Relaxed surfaces of K2Ti3O7 (P21/m)

Miller indices refer to the conventional cell with roughly a = 9.2 Å, b = 3.8 Å, c = 9.6 Å, beta = 100.4°. A slab's termination, or an adsorbate's site, needn't be the most stable one. Unless it was free, the lattice is the bulk crystal's, which may come from another functional.

A (001) slab (8 K, 28 O and 12 Ti atoms), relaxed in r2SCAN:
48
Lattice="3.8345 0 0 0 9.1985 0 0 0 33.6415" pbc="T T F"
K 0.959 2.215 8.022
O 2.876 4.03 8.592
K 0.959 6.105 9.367
O 2.876 1.455 9.59
Ti 2.876 3.465 10.238
O 2.876 7.847 10.469
O 0.959 3.267 10.63
Ti 2.876 0.39 11.03
O 2.876 5.202 11.093
O 0.959 0.543 11.555
Ti 2.876 6.692 12.055
O 2.876 2.292 12.152
O 0.959 6.914 12.41
Ti 0.959 2.523 12.513
O 2.876 8.658 12.997
O 0.959 4.021 13.447
Ti 0.959 8.808 13.502
O 2.876 5.945 13.931
O 0.959 1.338 14.107
Ti 0.959 5.774 14.334
O 0.959 7.765 14.976
K 2.876 3.161 15.194
O 0.959 5.159 15.959
K 2.876 6.845 16.78
K 0.959 0.531 16.862
O 2.876 2.218 17.683
K 0.959 4.215 18.447
O 2.876 8.809 18.665
Ti 2.876 1.603 19.307
O 2.876 6.038 19.535
O 0.959 1.431 19.711
Ti 2.876 7.767 20.139
O 2.876 3.355 20.195
O 0.959 7.917 20.645
Ti 2.876 4.853 21.128
O 2.876 0.462 21.232
O 0.959 5.084 21.49
Ti 0.959 0.684 21.586
O 2.876 6.833 22.086
O 0.959 2.174 22.549
Ti 0.959 6.986 22.611
O 2.876 4.109 23.012
O 0.959 8.728 23.172
Ti 0.959 3.911 23.403
O 0.959 5.922 24.052
K 2.876 1.272 24.274
O 0.959 3.346 25.049
K 2.876 5.161 25.619
